Relaxed point defects in RuCd2Cl6 (C2/m)

Each is one defect in a periodic cell, named by the atoms that it adds and removes. Nearby atoms may have rearranged, and its site needn't be the most stable one. Unless it was free, the lattice is the bulk crystal's, which may come from another functional.

One interstitial H atom (Cd12Cl36HRu6, charge +1), loosely relaxed in r2SCAN+rVV10:
55
Lattice="0 -11.2611 0 9.7779 -5.6306 -0.0001 -4.3403 0 11.2876" pbc="T T T"
Ru 6.481 -11.266 0.186
Cl 4.384 -11.263 1.339
Cl 4.201 -7.348 1.303
Cl 1.25 -5.635 1.283
Cl 7.781 -5.63 1.34
Cl 4.208 -3.924 1.298
Cl 7.518 -13.069 1.384
Cl 0.954 -9.558 1.352
Cl 7.522 -9.461 1.384
Cl 0.951 -1.706 1.354
H 6.454 -11.272 1.779
Cl 3.356 -12.981 4.249
Cl 3.356 -9.546 4.249
Cl 6.62 -15.185 4.266
Cl -0.193 -11.263 4.292
Cl 6.323 -11.264 4.256
Cl 0.102 -7.345 4.252
Cl 6.621 -7.341 4.264
Cl 3.064 -5.633 4.279
Cl 0.1 -3.921 4.253
Cd 7.609 -13.157 5.625
Ru 4.336 -11.262 5.607
Cd 1.085 -9.385 5.621
Cd 7.605 -9.368 5.627
Cd 4.339 -7.506 5.624
Ru 1.08 -5.632 5.619
Ru 7.605 -5.632 5.634
Cd 4.336 -3.758 5.626
Cd 1.087 -1.878 5.619
Cl -0.912 -5.63 6.94
Cl 5.326 -12.964 6.978
Cl 2.372 -11.261 6.97
Cl -1.183 -9.555 7.003
Cl 5.325 -9.558 6.98
Cl 2.059 -7.346 6.989
Cl 5.617 -5.631 6.967
Cl 2.058 -3.915 6.99
Cl -1.183 -1.707 7.002
Cl -2.098 -7.334 9.842
Cl -2.094 -3.939 9.844
Cl 4.424 -15.18 9.91
Cl -2.392 -11.268 9.924
Cl 4.419 -7.352 9.917
Cl 0.858 -5.639 9.875
Cl 1.2 -12.921 10.023
Cl 1.202 -9.609 10.024
Cl 4.053 -11.266 10.054
Cd -1.176 -9.347 11.219
Ru -1.115 -5.638 11.22
Cd 2.144 -3.829 11.245
Cd -1.175 -1.925 11.225
Cd -4.313 -7.543 11.251
Cd 2.144 -7.439 11.259
Ru 5.408 -5.632 11.274
Cd -4.311 -3.726 11.251

One interstitial H atom (Cd12Cl36HRu6, charge -1), loosely relaxed in r2SCAN+rVV10:
55
Lattice="0 -11.2611 0 9.7779 -5.6306 -0.0001 -4.3403 0 11.2876" pbc="T T T"
Ru 3.228 -5.723 0.028
Cd 9.674 -9.419 0.206
Cd 6.571 -7.668 0.22
H 7.026 -10.338 0.91
Cl 4.492 -11.384 1.238
Cl 7.429 -13.068 1.252
Cl 0.986 -9.541 1.33
Cl 7.8 -5.494 1.3
Cl 4.223 -3.978 1.343
Cl 1.13 -1.632 1.323
Cl 4.218 -7.42 1.416
Cl 1.255 -5.702 1.388
Cl 8.05 -8.698 2.021
Cl 6.618 -15.153 4.308
Cl 3.323 -12.978 4.313
Cl -0.22 -11.306 4.343
Cl 6.306 -11.283 4.269
Cl 3.359 -9.55 4.299
Cl 0.095 -7.35 4.302
Cl 6.497 -7.265 4.369
Cl 3.073 -5.68 4.353
Cl 0.204 -3.939 4.368
Cd 7.604 -9.375 5.511
Ru 4.343 -11.269 5.648
Cd 1.071 -9.415 5.626
Cd 4.329 -3.752 5.637
Ru 7.567 -16.873 5.684
Cd -2.177 -7.491 5.67
Ru 1.096 -5.662 5.696
Cd 1.08 -13.147 5.776
Cd 4.311 -7.526 5.777
Cl 5.323 -12.974 7.014
Cl 2.382 -11.246 7.015
Cl 5.371 -9.58 7.003
Cl -1.18 -9.539 7.026
Cl -0.917 -5.603 6.986
Cl 5.598 -5.581 7.031
Cl -1.26 -1.731 7.003
Cl 2.033 -7.406 7.058
Cl 2.098 -3.979 7.053
Cl 1.036 -13.255 9.645
Cl 4.457 -15.213 9.847
Cl -2.378 -11.283 9.873
Cl 1.191 -9.521 9.929
Cl -2.095 -7.422 9.93
Cl 4.188 -11.232 9.965
Cl 4.437 -7.402 9.978
Cl 0.88 -5.821 9.995
Cl -2.171 -4.048 9.963
Cd 2.115 -3.807 11.133
Cd -1.08 -1.968 11.131
Ru 2.109 -11.375 11.169
Cd 5.377 -13.163 11.253
Cd -1.069 -9.461 11.267
Ru 5.447 -5.631 11.256

One interstitial H atom (Cd12Cl36HRu6, atomic moments summing to 1 μB), loosely relaxed in r2SCAN+rVV10:
55
Lattice="0 -11.2611 0 9.7779 -5.6306 -0.0001 -4.3403 0 11.2876" pbc="T T T"
Ru 3.219 -5.716 0.005
Cd 6.576 -7.558 0.161
Cd -0.013 -3.703 0.199
H 6.937 -10.422 0.947
Cl 7.419 -13.099 1.257
Cl 4.546 -11.364 1.28
Cl 7.822 -5.502 1.333
Cl 4.22 -3.97 1.319
Cl 1.012 -9.536 1.364
Cl 4.227 -7.402 1.388
Cl 1.25 -5.684 1.363
Cl 1.126 -1.603 1.381
Cl 7.946 -8.832 1.911
Cl 6.616 -15.161 4.313
Cl 3.34 -12.976 4.304
Cl -0.218 -11.302 4.333
Cl 6.316 -11.278 4.288
Cl 3.362 -9.555 4.295
Cl 0.089 -7.345 4.297
Cl 6.539 -7.286 4.346
Cl 3.069 -5.676 4.335
Cl 0.166 -3.935 4.337
Cd 1.069 -9.409 5.621
Cd 7.597 -9.379 5.57
Cd 4.327 -3.759 5.64
Ru 7.579 -16.882 5.682
Ru 4.347 -11.267 5.655
Cd -2.178 -7.5 5.685
Cd 4.325 -7.522 5.749
Ru 1.091 -5.648 5.681
Cd 1.081 -1.891 5.733
Cl 5.315 -12.977 7.029
Cl 2.372 -11.258 7.005
Cl 5.348 -9.574 7.025
Cl -1.18 -9.546 7.036
Cl 2.04 -7.393 7.041
Cl -0.908 -5.61 6.994
Cl 5.609 -5.592 7.033
Cl -1.243 -1.726 7.016
Cl 2.088 -3.968 7.05
Cl 1.013 -13.276 9.654
Cl 4.471 -15.198 9.873
Cl -2.347 -11.277 9.922
Cl 1.21 -9.544 9.935
Cl -2.105 -7.413 9.915
Cl -2.184 -4.046 9.94
Cl 4.134 -11.219 10.012
Cl 4.473 -7.368 9.968
Cl 0.861 -5.812 9.955
Cd 2.122 -3.856 11.126
Ru 2.091 -11.414 11.154
Cd -1.111 -1.986 11.154
Cd 5.409 -13.18 11.283
Ru -4.312 -11.242 11.284
Cd -1.071 -9.422 11.272
